Relaxed surfaces of Hg5Ti6Re2Os3 (Pmmm)

Miller indices refer to the conventional cell with roughly a = 3.1 Å, b = 3.1 Å, c = 29.9 Å. A slab's termination, or an adsorbate's site, needn't be the most stable one. Unless it was free, the lattice is the bulk crystal's, which may come from another functional.

A (110) slab (25 Hg, 15 Os, 10 Re and 30 Ti atoms), relaxed in r2SCAN+rVV10 with the first 32 atoms held:
80
Lattice="4.3599 0 0 0 29.8709 0 0 0 24.5098" pbc="T T F"
Hg 0.016 0 10.62
Hg 0.016 5.244 10.62
Ti 2.196 7.308 10.62
Re 0.016 8.753 10.62
Ti 2.196 10.334 10.62
Os 0.016 11.875 10.62
Ti 2.196 13.401 10.62
Os 0.016 14.935 10.62
Ti 2.196 16.47 10.62
Os 0.016 17.996 10.62
Ti 2.196 19.537 10.62
Re 0.016 21.118 10.62
Ti 2.196 22.563 10.62
Hg 0.016 24.627 10.62
Hg 1.11 2.636 11.71
Hg 1.11 27.235 11.71
Hg 2.204 0 12.8
Hg 2.204 5.244 12.8
Ti 0.024 7.308 12.8
Re 2.204 8.753 12.8
Ti 0.024 10.334 12.8
Os 2.204 11.875 12.8
Ti 0.024 13.401 12.8
Os 2.204 14.935 12.8
Ti 0.024 16.47 12.8
Os 2.204 17.996 12.8
Ti 0.024 19.537 12.8
Re 2.204 21.118 12.8
Ti 0.024 22.563 12.8
Hg 2.204 24.627 12.8
Hg 3.298 2.636 13.89
Hg 3.298 27.235 13.89
Hg 0.907 3.046 7.464
Hg 0.907 26.825 7.464
Hg 1.639 0 8.075
Hg 2.183 5.503 8.353
Ti 0.016 7.444 8.447
Ti 0.016 10.382 8.448
Ti 0.017 13.408 8.427
Ti 0.017 16.463 8.427
Ti 0.016 19.488 8.448
Ti 0.016 22.427 8.447
Hg 2.183 24.367 8.353
Re 2.197 8.841 8.502
Re 2.197 21.03 8.502
Os 2.197 11.859 8.575
Os 2.198 14.935 8.589
Os 2.197 18.012 8.575
Hg 3.15 2.563 9.527
Hg 3.15 27.308 9.527
Hg 0.261 0 15.002
Hg 0.053 5.246 15.001
Ti 2.19 7.349 15.038
Re 0.022 8.795 14.976
Ti 2.203 10.37 14.983
Os 0.023 11.894 14.954
Ti 2.204 13.421 14.987
Os 0.025 14.935 14.956
Ti 2.204 16.45 14.987
Os 0.023 17.977 14.954
Ti 2.203 19.501 14.983
Re 0.022 21.076 14.976
Ti 2.19 22.521 15.038
Hg 0.053 24.625 15.001
Hg 1.389 2.715 16.324
Hg 1.389 27.156 16.324
Os 2.206 11.879 17.02
Os 2.204 14.935 17.012
Os 2.206 17.992 17.02
Ti 0.02 7.463 17.148
Re 2.203 8.867 17.098
Ti 0.021 10.405 17.145
Ti 0.021 19.466 17.145
Re 2.203 21.003 17.098
Ti 0.02 22.408 17.148
Hg 2.609 0 17.155
Hg 2.26 5.434 17.187
Ti 0.025 13.417 17.174
Ti 0.025 16.454 17.174
Hg 2.26 24.437 17.187
